Relaxed structures from a DFT study of interstitial H in amorphous In-Ga-Zn oxide (In:Ga:Zn = 1:3:6)

They can include metastable forms and reference structures, such as a clean host or a free molecule. Learned potentials proposed many of the starting structures, and made any amorphous part.

A periodic cell (Ga21HIn7O84Zn42, charge +1), relaxed in r2SCAN:
155
Lattice="12.5287 0 0 0 12.5287 0 0 0 12.5287" pbc="T T T"
Zn 9.309 4.323 0.029
O 4.932 4.131 0.076
O 1.674 5.088 0.128
O 10.485 5.972 0.059
Zn 11.675 1.803 0.223
O 4.689 11.956 0.272
Zn 3.597 5.528 0.53
In 8.523 8.81 0.503
Ga 9.421 12.149 0.575
O 7.39 5.125 0.84
O 6.595 1.835 0.908
O 10.526 3.163 0.947
O 6.64 9.633 0.95
O 3.23 9.336 0.966
O 9.697 10.414 1.244
Zn 4.961 8.521 1.278
Ga 6.346 3.613 1.365
O 0.174 10.026 1.48
Zn 1.875 2.082 1.613
Zn 1.483 8.464 1.643
Zn 4.948 0.742 1.701
O 0.196 0.921 1.663
O 0.146 6.632 1.778
Zn 1.145 11.737 1.812
Ga 1.29 5.217 2.029
Zn 10.74 6.712 1.999
O 9.355 0.606 2.1
O 8.773 7.528 2.074
O 3.005 5.828 2.326
Zn 6.944 10.803 2.425
O 3.308 1.198 2.546
Ga 11.165 10.171 2.467
O 1.004 3.54 2.611
Zn 7.987 5.807 2.587
O 8.136 3.137 2.747
Ga 10.023 3.396 2.676
Ga 7.741 1.257 2.763
O 5.261 3.525 2.799
O 6.404 12.5 2.793
Zn 11.205 0.764 2.957
O 9.942 5.224 3.053
O 5.045 7.989 3.106
O 11.016 8.526 3.27
Ga 3.533 7.032 3.598
O 2.013 8.127 3.574
O 1.971 11.397 3.599
O 11.329 11.527 3.678
Zn 9.138 8.415 3.809
O 10.978 2.43 3.945
O 7.706 9.827 3.92
Ga 2.758 0.48 4.111
Ga 5.317 4.61 4.187
O 7.025 5.425 4.211
Zn 0.123 8.056 4.389
Zn 5.755 9.098 4.468
In 0.611 3.063 4.622
Zn 2.546 9.758 4.607
H 8.027 10.435 4.637
O 7.86 1.411 4.656
Zn 7.684 3.409 4.751
O 1.182 1.108 4.874
O 4.31 5.931 4.867
Zn 0.308 11.709 4.901
Zn 10.057 5.638 4.954
O 1.619 4.839 5.319
O 11.728 6.65 5.349
O 4.303 10.053 5.31
O 4.054 0.51 5.413
O 9.03 7.347 5.386
O 0.707 9.661 5.414
O 5.748 3.395 5.659
Zn 7.161 6.728 5.665
O 9.135 4.109 5.821
Zn 10.358 2.531 5.908
Ga 8.002 0.311 6.089
Ga 5.113 1.745 6.209
O 11.904 3.677 6.229
O 6.424 8.475 6.184
O 8.596 11.073 6.19
Ga 0.146 5.378 6.314
Zn 3.027 5.735 6.346
Zn 4.676 11.541 6.504
O 3.055 7.61 6.727
Zn 10.368 7.696 6.781
O 6.343 0.473 6.937
O 9.574 0.994 6.869
Zn 7.933 9.437 6.892
O 12.352 11.774 6.918
Zn 4.593 8.637 7.016
Ga 0.258 9.917 7.174
Zn 10.349 11.579 7.211
Zn 5.763 4.418 7.431
O 7.127 5.832 7.383
O 11.054 9.352 7.498
O 3.86 4.698 7.824
In 8.972 4.699 7.839
O 10.583 6.029 7.78
O 0.795 6.17 7.845
O 4.422 2.004 7.919
Zn 0.72 0.57 8.091
O 4.3 10.57 8.112
O 1.294 2.526 8.225
O 8.658 8.424 8.316
Ga 3.024 3.08 8.449
Zn 2.104 7.633 8.394
O 7.114 3.39 8.494
O 1.374 9.443 8.495
Zn 9.43 1.543 8.783
Zn 6.162 1.583 8.838
O 10.141 3.307 8.847
O 5.376 8.129 8.929
Ga 11.943 6.103 9.025
O 11.44 0.867 9.123
In 7.158 7.157 9.062
Zn 2.538 10.792 9.166
O 9.69 11.267 9.189
In 12.085 2.941 9.396
In 10.29 9.173 9.55
O 1.895 12.51 9.488
Ga 5.095 9.796 9.597
O 7.851 0.975 9.726
Zn 3.998 5.588 9.656
O 8.502 5.634 9.855
Zn 7.966 11.603 9.92
O 2.698 6.855 10.044
Ga 7.278 4.196 10.14
O 3.234 3.676 10.238
O 5.919 5.497 10.224
O 11.393 7.403 10.219
O 12.449 4.869 10.329
Ga 11.068 12.057 10.311
O 6.535 10.513 10.388
O 11.692 10.381 10.642
O 5.618 1.861 10.764
O 3.612 9.916 10.759
Zn 9.691 6.636 10.98
O 8.828 8.398 11.088
Zn 1.705 0.714 11.232
O 0.311 2.198 11.242
Zn 1.567 3.667 11.388
O 8.079 3.238 11.468
Zn 3.042 8.05 11.481
Ga 7.264 1.53 11.621
Ga 4.249 2.749 11.552
O 10.661 0.276 11.943
In 0.048 6.402 11.971
Zn 0.393 9.975 11.993
Zn 6.059 5.877 12.135
O 7.868 12.279 12.1
O 1.152 8.166 12.168
Zn 6.251 11.131 12.18
O 2.76 2.028 12.352
Ga 3.336 10.82 12.425
O 1.667 11.582 12.357
O 4.641 7.109 12.477

A periodic cell (Ga21HIn7O84Zn42, charge +1), relaxed in HSE06:
155
Lattice="12.5287 0 0 0 12.5287 0 0 0 12.5287" pbc="T T T"
Zn 9.31 4.308 0.02
O 10.483 5.956 0.038
O 4.918 4.132 0.064
O 1.658 5.087 0.12
Zn 11.674 1.797 0.219
O 4.686 11.935 0.28
Zn 3.588 5.525 0.533
In 8.533 8.826 0.521
Ga 9.415 12.16 0.579
O 7.377 5.116 0.84
O 6.58 1.847 0.893
O 3.224 9.324 0.945
O 10.517 3.153 0.951
O 6.656 9.637 0.961
Zn 4.962 8.523 1.276
O 9.684 10.43 1.265
Ga 6.327 3.614 1.353
O 0.163 10.03 1.474
Zn 1.888 2.084 1.623
Zn 1.472 8.462 1.632
Zn 4.957 0.728 1.7
O 0.206 0.926 1.657
O 0.128 6.619 1.761
Zn 1.139 11.734 1.808
Ga 1.277 5.216 2.013
Zn 10.728 6.688 1.982
O 9.361 0.613 2.1
O 8.78 7.525 2.065
O 2.977 5.845 2.313
Zn 6.985 10.802 2.444
Ga 11.166 10.178 2.47
O 3.319 1.196 2.552
O 1.012 3.549 2.619
Zn 7.987 5.796 2.58
Ga 10.016 3.389 2.676
Ga 7.757 1.258 2.78
O 8.135 3.128 2.755
O 5.251 3.553 2.787
O 6.431 12.503 2.775
Zn 11.216 0.77 2.951
O 9.936 5.214 3.055
O 5.023 8.001 3.107
O 11.017 8.542 3.273
Ga 3.52 7.033 3.584
O 2.005 8.131 3.57
O 1.972 11.408 3.603
O 11.344 11.535 3.67
Zn 9.146 8.405 3.807
O 10.977 2.432 3.938
O 7.707 9.816 3.939
Ga 2.757 0.488 4.111
Ga 5.319 4.615 4.185
O 7.021 5.427 4.21
Zn 0.118 8.071 4.394
Zn 5.742 9.082 4.483
In 0.616 3.071 4.619
Zn 2.542 9.764 4.598
O 7.868 1.407 4.666
H 8.027 10.417 4.657
Zn 7.682 3.409 4.754
O 4.294 5.925 4.842
O 1.186 1.126 4.864
Zn 0.311 11.711 4.905
Zn 10.07 5.626 4.957
O 1.627 4.82 5.339
O 4.299 10.051 5.318
O 4.045 0.516 5.417
O 11.74 6.646 5.354
O 9.047 7.342 5.387
O 0.706 9.67 5.425
O 5.742 3.389 5.648
Zn 7.187 6.72 5.672
O 9.13 4.106 5.832
Zn 10.356 2.53 5.893
Ga 8.001 0.311 6.098
Ga 5.108 1.743 6.207
O 11.898 3.692 6.196
O 6.431 8.463 6.186
O 8.586 11.074 6.196
Ga 0.159 5.375 6.315
Zn 3.042 5.731 6.344
Zn 4.672 11.542 6.502
O 3.074 7.596 6.746
Zn 10.399 7.683 6.773
O 6.339 0.479 6.93
O 9.568 0.995 6.875
Zn 7.935 9.431 6.904
O 12.343 11.777 6.923
Zn 4.597 8.642 7.03
Ga 0.25 9.927 7.179
Zn 10.341 11.587 7.219
Zn 5.769 4.398 7.426
O 7.138 5.815 7.383
O 11.057 9.342 7.508
O 3.866 4.687 7.822
In 8.981 4.693 7.842
O 10.575 6.023 7.784
O 0.781 6.173 7.846
O 4.416 2.011 7.91
Zn 0.713 0.572 8.11
O 4.319 10.57 8.119
O 1.282 2.537 8.238
O 8.65 8.433 8.344
Ga 3.017 3.08 8.443
Zn 2.092 7.638 8.393
O 7.119 3.388 8.498
O 1.381 9.457 8.48
Zn 6.155 1.586 8.84
Zn 9.428 1.551 8.786
O 10.15 3.31 8.849
O 5.405 8.141 8.937
Ga 11.935 6.098 9.023
In 7.159 7.144 9.034
O 11.436 0.867 9.141
Zn 2.554 10.794 9.161
O 9.688 11.264 9.197
In 12.081 2.938 9.411
O 1.906 12.512 9.485
Zn 3.997 5.585 9.643
In 10.294 9.175 9.552
Ga 5.106 9.798 9.605
O 7.848 0.981 9.731
O 8.498 5.645 9.851
Zn 7.966 11.613 9.932
O 2.716 6.864 10.038
Ga 7.284 4.206 10.131
O 3.231 3.67 10.228
O 5.924 5.496 10.217
O 11.393 7.401 10.209
O 12.44 4.869 10.324
Ga 11.06 12.051 10.315
O 6.533 10.526 10.395
O 11.691 10.381 10.634
O 5.605 1.851 10.762
O 3.62 9.916 10.756
Zn 9.687 6.659 10.975
O 8.872 8.431 11.125
Zn 1.708 0.711 11.232
O 0.309 2.2 11.241
Zn 1.572 3.663 11.383
Ga 4.245 2.751 11.541
O 8.068 3.242 11.457
Zn 3.037 8.05 11.483
Ga 7.252 1.538 11.617
O 10.662 0.261 11.948
In 0.037 6.393 11.964
Zn 0.391 9.968 11.988
Zn 6.046 5.867 12.127
O 7.868 12.296 12.106
O 1.134 8.151 12.162
Zn 6.26 11.132 12.19
O 2.759 2.038 12.345
Ga 3.336 10.812 12.419
O 1.673 11.574 12.354
O 4.64 7.101 12.487

A periodic cell (Ga21HIn7O84Zn42, charge -1), relaxed in r2SCAN:
155
Lattice="12.5287 0 0 0 12.5287 0 0 0 12.5287" pbc="T T T"
O 10.53 5.886 0.002
O 4.799 4.16 0.097
O 1.548 5.048 0.116
O 4.678 12.09 0.146
Zn 11.759 1.722 0.239
Zn 3.445 5.546 0.505
O 6.439 9.43 0.54
Ga 9.411 12.159 0.6
In 8.375 8.938 0.724
O 6.616 1.934 0.913
O 7.157 5.269 0.901
O 10.706 3.15 0.973
O 3.183 9.532 1.047
Zn 4.87 8.601 1.24
Ga 6.218 3.71 1.324
O 9.763 10.454 1.256
O 0.182 10.058 1.5
Zn 1.495 8.513 1.627
Zn 4.971 0.678 1.707
O 0.245 0.88 1.706
Zn 1.901 2.066 1.663
O 0.12 6.646 1.726
Zn 1.236 11.709 1.84
Ga 1.163 5.168 2.018
Zn 10.75 6.693 1.981
O 8.913 7.437 2.006
O 9.397 0.696 2.074
O 2.9 5.676 2.344
Ga 11.178 10.183 2.506
O 3.324 1.13 2.571
Ga 7.744 1.393 2.634
Zn 8.039 5.762 2.561
O 8.229 3.235 2.683
Ga 10.106 3.405 2.674
O 0.971 3.497 2.67
O 6.524 12.525 2.654
O 5.313 3.462 2.863
O 4.984 7.775 2.944
Zn 11.216 0.751 2.959
O 10.001 5.21 3.075
O 11.026 8.567 3.345
Ga 3.465 6.951 3.519
O 1.983 8.087 3.534
O 7.562 9.444 3.489
O 2.003 11.365 3.659
O 11.355 11.543 3.723
Zn 9.125 8.418 3.803
Zn 7.081 11.197 3.773
O 11.015 2.407 3.972
Ga 2.845 0.422 4.176
Ga 5.305 4.612 4.206
O 7.034 5.413 4.209
Zn 5.829 8.853 4.261
Zn 0.096 8.011 4.429
O 7.863 1.518 4.568
Zn 2.564 9.673 4.611
In 0.638 2.978 4.691
Zn 7.695 3.484 4.692
O 4.274 5.934 4.835
Zn 0.348 11.655 4.932
O 1.29 1.054 4.99
Zn 10.162 5.613 4.995
O 11.949 6.359 5.106
O 4.378 9.902 5.134
O 4.247 0.456 5.381
O 9.131 7.288 5.375
O 0.72 9.604 5.447
O 1.76 4.576 5.558
Zn 7.242 6.729 5.631
O 5.664 3.471 5.714
O 9.132 4.095 5.849
O 7.065 11.331 5.77
Zn 10.316 2.506 5.887
Ga 7.833 0.489 6.06
O 6.485 8.448 6.111
Ga 5.017 1.824 6.308
O 11.899 3.588 6.298
Ga 0.223 5.272 6.338
H 9.418 10.533 6.327
Zn 5.044 11.375 6.251
Zn 3.085 5.747 6.363
Zn 7.923 9.675 6.618
O 3.079 7.621 6.702
O 9.511 0.875 6.813
Zn 4.645 8.647 6.911
Zn 10.063 7.815 6.973
O 12.378 11.726 6.952
O 6.468 1.01 7.141
Ga 0.29 9.858 7.22
Zn 10.398 11.576 7.241
O 7.137 5.888 7.377
Zn 5.76 4.481 7.461
O 10.518 6.062 7.737
O 11.206 9.157 7.713
O 0.74 6.221 7.821
In 8.923 4.715 7.865
O 3.877 4.786 7.905
O 4.283 2.055 7.977
O 4.397 10.619 7.966
Zn 0.742 0.596 8.063
O 1.255 2.566 8.23
O 8.597 8.62 8.253
Zn 2.115 7.632 8.354
Ga 2.956 3.188 8.46
O 1.515 9.482 8.47
O 7.082 3.555 8.63
Zn 9.41 1.526 8.734
O 10.078 3.304 8.843
Zn 6.155 1.75 8.922
O 5.35 8.185 8.908
Ga 11.873 6.167 8.989
In 7.16 7.275 8.992
Zn 2.656 10.892 9.017
O 11.426 0.887 9.055
O 9.695 11.327 9.211
In 12.041 2.973 9.336
O 1.929 0.021 9.449
Ga 5.123 9.887 9.521
Zn 4.001 5.651 9.731
In 10.274 9.238 9.654
O 7.897 1.085 9.814
O 8.493 5.794 9.882
O 2.594 6.833 10.024
Zn 7.981 11.697 9.968
O 3.175 3.721 10.266
Ga 7.273 4.384 10.262
O 12.398 4.881 10.255
O 5.896 5.646 10.323
O 11.375 7.418 10.252
O 6.461 10.735 10.324
Ga 11.086 12.116 10.306
O 11.763 10.459 10.61
O 3.625 9.968 10.704
O 5.633 1.981 10.808
Zn 9.619 6.785 11.121
Zn 1.702 0.723 11.198
O 0.268 2.173 11.182
O 8.933 8.579 11.252
Zn 1.492 3.654 11.359
Zn 2.984 8.133 11.352
O 8.106 3.354 11.531
Ga 7.292 1.603 11.643
Ga 4.188 2.771 11.562
O 10.652 0.294 11.944
In 0.048 6.441 11.911
Zn 0.398 10.036 12.013
O 7.865 12.331 12.131
Zn 5.926 6.093 12.229
O 1.155 8.215 12.165
Zn 6.27 11.139 12.252
O 1.667 11.629 12.343
O 2.702 2.043 12.362
Zn 9.573 4.208 12.41
O 4.367 7.147 12.45
Ga 3.361 10.891 12.366

A periodic cell (Ga21HIn7O84Zn42, charge -1), relaxed in HSE06:
155
Lattice="12.5287 0 0 0 12.5287 0 0 0 12.5287" pbc="T T T"
O 4.803 4.154 0.098
O 1.541 5.052 0.111
Zn 11.742 1.726 0.235
O 4.683 12.06 0.17
Zn 3.446 5.537 0.512
O 6.478 9.432 0.576
Ga 9.403 12.162 0.603
In 8.407 8.932 0.692
O 6.623 1.934 0.913
O 7.165 5.255 0.897
O 10.679 3.148 0.974
O 3.191 9.496 1.011
Zn 4.894 8.585 1.236
Ga 6.226 3.703 1.326
O 9.754 10.459 1.26
O 0.178 10.06 1.49
Zn 1.493 8.515 1.617
Zn 4.975 0.665 1.716
O 0.246 0.892 1.694
Zn 1.909 2.069 1.667
O 0.1 6.629 1.713
Zn 1.218 11.715 1.834
Ga 1.158 5.171 2.007
Zn 10.733 6.681 1.97
O 8.904 7.453 2
O 9.392 0.692 2.075
O 2.881 5.698 2.334
Ga 11.18 10.187 2.497
O 3.329 1.138 2.578
Ga 7.751 1.394 2.645
Zn 8.025 5.775 2.558
O 6.527 0.013 2.683
O 8.22 3.23 2.687
Ga 10.092 3.406 2.675
O 0.977 3.509 2.673
O 5.307 3.482 2.854
Zn 11.217 0.758 2.951
O 4.967 7.797 2.959
O 9.985 5.209 3.072
O 11.028 8.578 3.336
Ga 3.456 6.958 3.513
O 1.978 8.094 3.529
O 7.562 9.453 3.572
O 2.004 11.379 3.652
O 11.367 11.547 3.703
Zn 9.133 8.424 3.801
Zn 7.102 11.212 3.79
O 11.011 2.413 3.957
Ga 2.838 0.433 4.174
Ga 5.3 4.615 4.205
O 7.022 5.417 4.208
Zn 5.818 8.857 4.286
Zn 0.093 8.023 4.429
O 7.886 1.521 4.578
Zn 2.562 9.687 4.594
In 0.641 2.99 4.683
Zn 7.692 3.49 4.692
O 4.251 5.923 4.815
Zn 0.346 11.658 4.929
O 1.283 1.072 4.967
Zn 10.167 5.617 4.991
O 11.95 6.374 5.121
O 4.368 9.908 5.152
O 4.223 0.465 5.394
O 9.138 7.291 5.375
O 0.72 9.619 5.448
O 1.754 4.574 5.557
Zn 7.259 6.726 5.638
O 5.653 3.467 5.704
O 7.062 11.351 5.79
Zn 10.314 2.507 5.869
O 9.132 4.096 5.851
Ga 7.827 0.503 6.073
O 6.474 8.43 6.134
Ga 5.003 1.828 6.309
O 11.898 3.6 6.262
Ga 0.226 5.274 6.333
H 9.421 10.528 6.306
Zn 5.037 11.383 6.258
Zn 3.09 5.738 6.362
Zn 7.911 9.673 6.605
O 3.09 7.604 6.724
O 9.503 0.88 6.823
Zn 4.636 8.654 6.928
Zn 10.072 7.805 6.982
O 12.371 11.735 6.952
O 6.454 1.025 7.136
Ga 0.287 9.875 7.216
Zn 10.388 11.581 7.241
O 7.152 5.868 7.375
Zn 5.767 4.465 7.456
O 10.517 6.053 7.749
O 11.214 9.161 7.712
O 0.737 6.207 7.825
In 8.935 4.706 7.859
O 3.882 4.772 7.901
O 4.27 2.059 7.973
O 4.42 10.609 7.983
Zn 0.733 0.596 8.087
O 1.241 2.578 8.248
O 8.61 8.613 8.252
Zn 2.099 7.641 8.357
Ga 2.949 3.188 8.463
O 1.518 9.499 8.453
O 7.095 3.545 8.619
Zn 9.409 1.534 8.74
O 10.091 3.307 8.842
Zn 6.149 1.749 8.923
O 5.379 8.177 8.933
Ga 11.876 6.155 8.989
In 7.174 7.269 8.953
Zn 2.674 10.89 9.022
O 11.423 0.887 9.079
O 9.692 11.322 9.216
O 1.941 0.021 9.449
In 12.038 2.967 9.362
Ga 5.138 9.873 9.536
In 10.289 9.24 9.642
Zn 4.003 5.657 9.709
O 7.893 1.084 9.817
O 8.483 5.799 9.868
O 2.615 6.85 10.02
Zn 7.979 11.702 9.98
Ga 7.278 4.38 10.24
O 11.385 7.414 10.242
O 3.176 3.719 10.263
O 12.393 4.878 10.259
O 5.896 5.618 10.311
O 6.476 10.712 10.338
Ga 11.072 12.108 10.312
O 11.757 10.459 10.611
O 3.635 9.965 10.704
O 5.622 1.965 10.811
Zn 9.63 6.785 11.084
Zn 1.71 0.721 11.201
O 0.27 2.175 11.191
O 8.973 8.588 11.247
Zn 1.501 3.652 11.361
Zn 2.99 8.124 11.375
O 8.094 3.353 11.516
Ga 7.283 1.606 11.641
Ga 4.191 2.779 11.556
O 10.646 0.282 11.949
In 0.035 6.433 11.915
Zn 0.403 10.029 12.003
O 7.864 12.339 12.134
Zn 5.923 6.053 12.208
O 1.139 8.198 12.16
Zn 6.28 11.127 12.261
O 1.679 11.62 12.341
O 2.709 2.05 12.357
Zn 9.548 4.212 12.419
Ga 3.364 10.878 12.363
O 10.517 5.889 12.513
O 4.385 7.128 12.458

A periodic cell (Ga21In7O84Zn42), relaxed in r2SCAN:
154
Lattice="12.5287 0 0 0 12.5287 0 0 0 12.5287" pbc="T T T"
O 4.844 4.115 0.13
O 1.557 5.034 0.127
Zn 11.71 1.784 0.234
O 4.668 11.996 0.241
O 6.41 9.33 0.411
Zn 3.471 5.486 0.554
In 8.359 8.911 0.641
Ga 9.377 12.15 0.616
O 7.29 5.125 0.83
O 6.612 1.841 0.95
O 10.584 3.152 0.962
O 3.176 9.381 0.992
Zn 4.907 8.505 1.243
O 9.728 10.429 1.23
Ga 6.266 3.623 1.357
O 0.154 10.017 1.495
Zn 1.466 8.465 1.631
O 0.213 0.892 1.672
Zn 1.886 2.058 1.657
Zn 5.008 0.596 1.778
O 0.094 6.62 1.766
Zn 1.156 11.703 1.803
Zn 10.712 6.685 1.931
O 8.874 7.413 1.946
Ga 1.159 5.152 2.021
O 9.377 0.651 2.116
O 2.888 5.66 2.371
Zn 7.991 5.774 2.545
Ga 11.139 10.172 2.484
O 3.353 1.176 2.556
O 0.921 3.479 2.638
Ga 7.751 1.344 2.727
O 8.183 3.196 2.731
Ga 10.066 3.393 2.683
O 6.528 12.493 2.838
O 5.306 3.46 2.87
Zn 11.216 0.765 2.959
O 4.917 7.789 2.997
O 9.979 5.208 3.059
O 10.964 8.558 3.325
O 7.465 9.386 3.353
Ga 3.425 6.922 3.573
O 1.947 8.076 3.556
O 1.983 11.386 3.598
Zn 9.042 8.409 3.74
O 11.343 11.538 3.691
Zn 7.332 11.161 3.835
O 10.988 2.421 3.985
Ga 2.787 0.461 4.113
Ga 5.305 4.608 4.207
O 7.02 5.427 4.2
Zn 5.763 8.95 4.248
Zn 0.073 8.069 4.369
Zn 2.547 9.702 4.56
O 7.917 1.504 4.662
In 0.607 3.036 4.673
Zn 7.683 3.471 4.729
O 1.233 1.099 4.905
Zn 10.042 5.676 4.927
O 4.254 5.887 4.876
Zn 0.337 11.683 4.886
O 4.337 9.992 5.158
O 11.733 6.63 5.343
O 4.112 0.487 5.403
O 1.609 4.802 5.365
O 9.035 7.366 5.378
O 0.71 9.656 5.413
Zn 7.168 6.73 5.649
O 5.733 3.418 5.702
O 8.015 11.13 5.7
O 9.118 4.165 5.844
Zn 10.306 2.589 5.897
Ga 7.949 0.389 6.096
O 6.384 8.441 6.084
Ga 5.096 1.765 6.246
O 11.898 3.648 6.299
Ga 0.13 5.365 6.331
Zn 3.016 5.731 6.379
Zn 4.633 11.446 6.403
O 3.037 7.615 6.708
Zn 10.415 7.734 6.707
Zn 7.892 9.504 6.704
O 9.491 1.056 6.946
Zn 4.607 8.612 6.933
O 12.516 11.812 6.932
O 6.364 0.617 7.03
Ga 0.261 9.916 7.176
O 7.118 5.867 7.402
Zn 5.79 4.419 7.465
O 11.122 9.272 7.56
Zn 10.718 12.208 7.603
O 10.573 6.095 7.785
O 0.781 6.18 7.841
O 4.366 2.035 7.935
O 3.89 4.741 7.865
In 8.97 4.807 7.851
O 4.281 10.506 8.017
Zn 0.97 0.584 8.104
O 1.316 2.556 8.203
O 8.562 8.632 8.265
Zn 2.093 7.653 8.373
Ga 3.019 3.152 8.479
O 7.184 3.392 8.546
O 1.391 9.466 8.496
Zn 8.956 1.881 8.755
O 10.12 3.325 8.803
Zn 6.014 1.524 8.917
O 5.358 8.129 8.943
Ga 11.933 6.13 9.03
In 7.181 7.253 9.042
O 11.619 0.771 9.075
Zn 2.558 10.788 9.166
O 9.724 11.36 9.197
In 12.057 2.898 9.315
O 2.136 0.044 9.501
In 10.277 9.222 9.543
Ga 5.085 9.817 9.56
Zn 3.999 5.649 9.697
O 7.726 0.959 9.788
O 8.487 5.722 9.878
Zn 7.995 11.582 9.918
O 2.621 6.846 10.022
Ga 7.271 4.268 10.186
O 11.392 7.413 10.237
O 3.192 3.708 10.269
O 12.425 4.822 10.267
O 5.894 5.512 10.265
O 6.377 10.802 10.275
Ga 11.077 12.104 10.381
O 11.717 10.422 10.629
O 3.599 9.903 10.742
O 5.565 1.908 10.819
Zn 9.639 6.77 11.073
Zn 1.709 0.701 11.24
O 0.265 2.146 11.181
O 8.899 8.546 11.156
Zn 1.48 3.653 11.343
Zn 2.994 8.056 11.447
O 8.085 3.227 11.454
Ga 4.173 2.757 11.59
Ga 7.215 1.516 11.655
In 0.018 6.392 11.934
O 10.614 0.319 11.972
Zn 0.365 9.961 12.006
O 7.845 12.271 12.125
Zn 5.96 5.935 12.184
O 1.121 8.154 12.173
Zn 6.244 11.085 12.223
O 1.653 11.572 12.34
O 2.677 2.051 12.371
Ga 3.343 10.823 12.411
Zn 9.368 4.25 12.499
O 10.494 5.87 12.517
O 4.438 7.036 12.456

A periodic cell (Ga21HIn7O84Zn42, charge +1), relaxed in r2SCAN:
155
Lattice="12.5287 0 0 0 12.5287 0 0 0 12.5287" pbc="T T T"
O 10.45 5.938 0.023
O 4.861 4.175 0.113
O 1.61 5.085 0.112
Zn 11.684 1.81 0.209
O 4.652 12.023 0.171
Zn 3.518 5.585 0.513
In 8.464 8.847 0.462
Ga 9.408 12.156 0.579
O 7.354 5.083 0.801
O 6.559 1.85 0.88
O 10.521 3.157 0.936
O 3.226 9.397 1.005
O 6.632 9.661 1.06
O 9.68 10.418 1.233
Zn 4.946 8.55 1.305
Ga 6.28 3.611 1.356
O 0.146 10.021 1.476
O 0.191 0.91 1.644
Zn 1.861 2.087 1.628
Zn 1.49 8.491 1.643
Zn 4.941 0.709 1.677
O 0.085 6.622 1.763
Zn 1.138 11.722 1.787
Ga 1.219 5.199 2.014
Zn 10.684 6.717 1.963
O 8.76 7.517 2.001
O 9.382 0.622 2.091
O 2.94 5.774 2.327
O 3.3 1.164 2.523
Zn 7.95 5.813 2.527
Ga 11.138 10.165 2.468
O 0.951 3.525 2.614
Ga 7.747 1.222 2.74
Ga 10.003 3.384 2.659
Zn 7.04 10.71 2.722
O 6.449 12.447 2.664
O 8.125 3.093 2.751
O 5.245 3.43 2.817
Zn 11.224 0.767 2.955
O 9.89 5.217 3.02
O 4.978 7.904 3.095
O 10.957 8.526 3.276
Ga 3.473 6.975 3.596
O 1.969 8.098 3.564
O 1.966 11.364 3.577
O 11.324 11.527 3.674
Zn 9.049 8.46 3.754
O 10.962 2.437 3.947
Ga 2.747 0.449 4.086
O 6.985 5.372 4.144
O 7.603 9.664 4.144
Ga 5.269 4.561 4.168
Zn 0.077 8.053 4.371
Zn 5.737 8.993 4.463
O 7.883 1.339 4.645
In 0.601 3.056 4.638
Zn 2.544 9.72 4.601
Zn 7.665 3.374 4.716
O 1.171 1.099 4.828
Zn 9.996 5.682 4.896
O 4.255 5.861 4.861
Zn 0.325 11.669 4.865
O 1.569 4.836 5.331
O 11.687 6.621 5.32
O 4.298 10.009 5.306
O 4.022 0.469 5.409
O 8.971 7.387 5.404
O 0.694 9.647 5.401
O 5.753 3.356 5.644
Zn 7.091 6.607 5.616
O 9.096 4.142 5.79
Zn 10.319 2.588 5.87
Ga 7.966 0.301 6.111
Ga 5.074 1.72 6.177
O 6.306 8.269 6.214
O 11.9 3.628 6.282
Ga 0.087 5.363 6.33
Zn 2.984 5.729 6.357
Zn 7.986 9.178 6.431
Zn 4.729 11.486 6.473
O 8.482 11.072 6.588
O 3.015 7.606 6.712
Zn 10.408 7.664 6.761
O 6.293 0.455 6.905
O 9.477 1.103 6.93
O 0.021 11.808 6.918
Zn 4.554 8.621 7.049
Ga 0.296 9.911 7.174
Zn 5.783 4.349 7.427
O 7.136 5.762 7.372
H 8.763 11.111 7.525
Zn 10.776 12.305 7.543
O 11.199 9.196 7.565
O 3.892 4.715 7.819
In 9.005 4.743 7.819
O 10.655 5.98 7.757
O 0.818 6.151 7.833
O 4.382 2.027 7.882
Zn 1.018 0.56 8.108
O 4.421 10.526 8.124
O 1.317 2.536 8.195
O 8.679 8.448 8.179
Zn 2.083 7.654 8.389
Ga 3.02 3.136 8.457
O 7.187 3.298 8.493
O 1.46 9.502 8.483
Zn 8.89 1.854 8.758
O 10.113 3.255 8.813
Zn 5.96 1.507 8.889
Ga 11.989 6.087 9.038
In 7.191 7.204 8.955
O 5.347 8.049 9.008
O 11.658 0.724 9.077
Zn 2.652 10.803 9.163
O 9.686 11.329 9.16
In 12.057 2.865 9.323
O 2.198 0.054 9.505
In 10.287 9.172 9.484
Zn 4.012 5.65 9.629
Ga 5.158 9.745 9.647
O 7.63 0.866 9.723
O 8.488 5.647 9.812
O 2.649 6.844 10.036
Zn 7.982 11.534 10.029
Ga 7.263 4.202 10.122
O 3.185 3.723 10.237
O 5.899 5.452 10.214
O 11.407 7.375 10.227
O 12.428 4.797 10.3
Ga 11.064 12.054 10.345
O 6.573 10.415 10.521
O 11.648 10.363 10.652
O 5.556 1.969 10.777
O 3.636 9.888 10.766
Zn 9.67 6.649 10.961
O 8.842 8.424 11.046
Zn 1.733 0.722 11.235
O 0.284 2.153 11.186
Zn 1.479 3.693 11.328
O 8.107 3.187 11.389
Zn 3.031 8.052 11.455
Ga 7.188 1.528 11.622
Ga 4.173 2.815 11.574
O 10.63 0.304 11.93
In 0.012 6.412 11.976
Zn 0.373 9.955 11.987
Zn 6.003 5.876 12.117
O 7.861 12.291 12.097
O 1.158 8.163 12.183
Zn 6.254 11.125 12.309
O 1.642 11.569 12.321
O 2.702 2.073 12.364
Ga 3.329 10.831 12.401
Zn 9.294 4.287 12.52
O 4.606 7.134 12.476
